Relaxed structures: Au(111) on Y2Si2O7(110) (thortveitite structure)

The metal film is strained to fit the substrate, and the learned potential PET-MAD placed it. DFT then relaxed the substrate's upper half and the film's two nearest planes, with the rest of the film rigid.

The substrate's slab alone (42 O, 12 Si and 12 Y atoms), relaxed in r2SCAN+rVV10:
66
Lattice="4.7169 0 0 -2.098 16.8139 0 0 0 30.3834" pbc="T T F"
O 0.268 0.73 5.5
O -0.432 6.335 5.5
O -1.131 11.94 5.5
O 1.794 3.027 5.726
O 1.095 8.632 5.726
O 0.396 14.237 5.726
Y 2.767 4.925 6.073
Y 2.067 10.529 6.073
Y 1.368 16.134 6.073
Si 1.117 1.747 6.428
Si 0.417 7.352 6.428
Si -0.282 12.956 6.428
O 2.238 0.748 7.148
O 1.538 6.352 7.148
O 0.839 11.957 7.148
O 0.198 2.3 7.691
O -0.501 7.905 7.691
O -1.201 13.51 7.691
O 3.421 4.511 8.093
O 2.721 10.116 8.093
O 2.022 15.721 8.093
Si 4.29 3.315 8.805
Si 3.591 8.92 8.805
Si 2.891 14.525 8.805
Y 2.631 0.303 9.303
Y 1.932 5.907 9.303
Y 1.233 11.512 9.303
O 3.341 2.366 9.723
O 0.745 4.018 9.692
O 2.642 7.971 9.723
O 0.046 9.622 9.692
O 1.942 13.575 9.723
O -0.653 15.227 9.692
O -0.208 12.239 10.848
O 1.193 1.029 10.854
O 0.493 6.635 10.855
O 3.049 5.043 11.071
O 2.348 10.65 11.074
O 1.65 16.251 11.074
Y 1.901 3.099 11.367
Y 1.201 8.704 11.367
Y 0.501 14.306 11.368
Si 0.271 0.133 11.858
Si -0.431 5.739 11.858
Si -1.131 11.349 11.855
O 0.446 4.557 12.581
O -0.252 10.17 12.582
O -0.949 15.766 12.582
O 4.452 1.237 12.942
O 3.749 6.842 12.941
O 3.054 12.461 12.931
O 2.366 2.71 13.515
O 1.66 8.311 13.515
O 0.952 13.895 13.518
Si 3.517 1.737 14.22
Si 2.815 7.342 14.22
Si 2.121 12.942 14.217
Y 1.153 4.158 14.58
Y 0.452 9.766 14.579
Y -0.241 15.364 14.58
O 2.873 0.427 14.901
O 2.176 6.032 14.904
O 1.515 11.617 14.897
O 4.349 2.752 15.163
O 3.646 8.361 15.158
O 2.936 13.974 15.158

The strained film alone (44 Au atoms), relaxed in r2SCAN+rVV10:
44
Lattice="4.7169 0 0 -2.098 16.8139 0 0 0 30.3834" pbc="T T F"
Au 1.873 0.415 17.6
Au 4.254 1.943 17.601
Au 1.922 3.473 17.602
Au -0.413 4.999 17.602
Au 1.965 6.523 17.602
Au -0.37 8.055 17.603
Au 2.013 9.584 17.604
Au -0.319 11.116 17.6
Au 2.066 12.645 17.599
Au -0.269 14.173 17.6
Au 2.112 15.7 17.602
Au 3.569 0.427 20.009
Au 1.234 1.955 20.004
Au 3.615 3.482 20.004
Au 1.28 5.011 20.006
Au 3.663 6.54 20.007
Au 1.329 8.068 20.008
Au -1.006 9.598 20.003
Au 1.376 11.127 20.003
Au -0.959 12.657 20.004
Au 1.422 14.183 20.003
Au -0.912 15.712 20.004
Au 0.512 0.437 22.366
Au 2.894 1.966 22.366
Au 0.559 3.494 22.366
Au 2.941 5.023 22.366
Au 0.606 6.551 22.366
Au 2.989 8.08 22.366
Au 0.654 9.608 22.366
Au 3.036 11.137 22.366
Au 0.701 12.665 22.366
Au -1.634 14.194 22.366
Au 0.749 15.723 22.366
Au 2.084 0.437 24.733
Au 4.466 1.966 24.733
Au 2.131 3.494 24.733
Au -0.203 5.023 24.733
Au 2.179 6.551 24.733
Au -0.156 8.08 24.733
Au 2.226 9.608 24.733
Au -0.109 11.137 24.733
Au 2.274 12.665 24.733
Au -0.061 14.194 24.733
Au 2.321 15.723 24.733

The substrate's slab alone (42 O, 12 Si and 12 Y atoms), relaxed in r2SCAN+rVV10:
66
Lattice="4.7169 0 0 -2.098 16.8139 0 0 0 30.3834" pbc="T T F"
O 0.268 0.73 5.5
O -0.432 6.335 5.5
O -1.131 11.94 5.5
O 1.794 3.027 5.726
O 1.095 8.632 5.726
O 0.396 14.237 5.726
Y 2.767 4.925 6.073
Y 2.067 10.529 6.073
Y 1.368 16.134 6.073
Si 1.117 1.747 6.428
Si 0.417 7.352 6.428
Si -0.282 12.956 6.428
O 2.238 0.748 7.148
O 1.538 6.352 7.148
O 0.839 11.957 7.148
O 0.198 2.3 7.691
O -0.501 7.905 7.691
O -1.201 13.51 7.691
O 3.421 4.511 8.093
O 2.721 10.116 8.093
O 2.022 15.721 8.093
Si 4.29 3.315 8.805
Si 3.591 8.92 8.805
Si 2.891 14.525 8.805
Y 2.631 0.303 9.303
Y 1.932 5.907 9.303
Y 1.233 11.512 9.303
O 3.341 2.366 9.723
O 0.745 4.018 9.692
O 2.642 7.971 9.723
O 0.046 9.622 9.692
O 1.942 13.575 9.723
O -0.653 15.227 9.692
O 1.195 1.028 10.86
O 0.496 6.633 10.86
O -0.203 12.238 10.859
O 3.05 5.043 11.071
O 2.351 10.648 11.071
O 1.652 16.252 11.071
Y 1.903 3.099 11.366
Y 1.204 8.704 11.366
Y 0.504 14.308 11.366
Si 0.271 0.13 11.861
Si -0.428 5.734 11.861
Si -1.127 11.339 11.861
O 0.448 4.55 12.581
O -0.252 10.154 12.581
O -0.951 15.759 12.581
O 4.45 1.223 12.953
O 3.75 6.828 12.953
O 3.051 12.433 12.953
O 2.36 2.7 13.512
O 1.661 8.304 13.512
O 0.962 13.909 13.512
Si 3.509 1.729 14.223
Si 2.81 7.333 14.223
Si 2.111 12.938 14.223
Y 1.151 4.149 14.583
Y 0.451 9.753 14.583
Y -0.248 15.358 14.583
O 2.862 0.424 14.91
O 2.163 6.028 14.91
O 1.463 11.633 14.91
O 4.336 2.751 15.164
O 3.637 8.355 15.164
O 2.937 13.96 15.164

The strained film alone (44 Au atoms), relaxed in r2SCAN+rVV10:
44
Lattice="4.7169 0 0 -2.098 16.8139 0 0 0 30.3834" pbc="T T F"
Au 1.818 0.423 17.335
Au 4.2 1.952 17.335
Au 1.865 3.48 17.335
Au -0.47 5.009 17.335
Au 1.913 6.537 17.335
Au -0.422 8.066 17.335
Au 1.96 9.594 17.335
Au -0.375 11.123 17.335
Au 2.007 12.651 17.335
Au -0.328 14.18 17.335
Au 2.055 15.709 17.335
Au 3.469 0.429 19.743
Au 1.134 1.957 19.743
Au 3.516 3.486 19.743
Au 1.181 5.014 19.743
Au 3.564 6.543 19.743
Au 1.229 8.071 19.743
Au -1.106 9.6 19.743
Au 1.276 11.128 19.743
Au -1.059 12.657 19.743
Au 1.324 14.185 19.743
Au -1.011 15.714 19.743
Au 0.366 0.437 22.099
Au 2.748 1.965 22.099
Au 0.413 3.494 22.099
Au 2.795 5.022 22.099
Au 0.46 6.551 22.099
Au 2.843 8.08 22.099
Au 0.508 9.608 22.099
Au 2.89 11.137 22.099
Au 0.555 12.665 22.099
Au 2.937 14.194 22.099
Au 0.602 15.722 22.099
Au 1.938 0.437 24.467
Au 4.32 1.965 24.467
Au 1.985 3.494 24.467
Au -0.349 5.022 24.467
Au 2.033 6.551 24.467
Au -0.302 8.08 24.467
Au 2.08 9.608 24.467
Au -0.255 11.137 24.467
Au 2.127 12.665 24.467
Au -0.207 14.194 24.467
Au 2.175 15.722 24.467
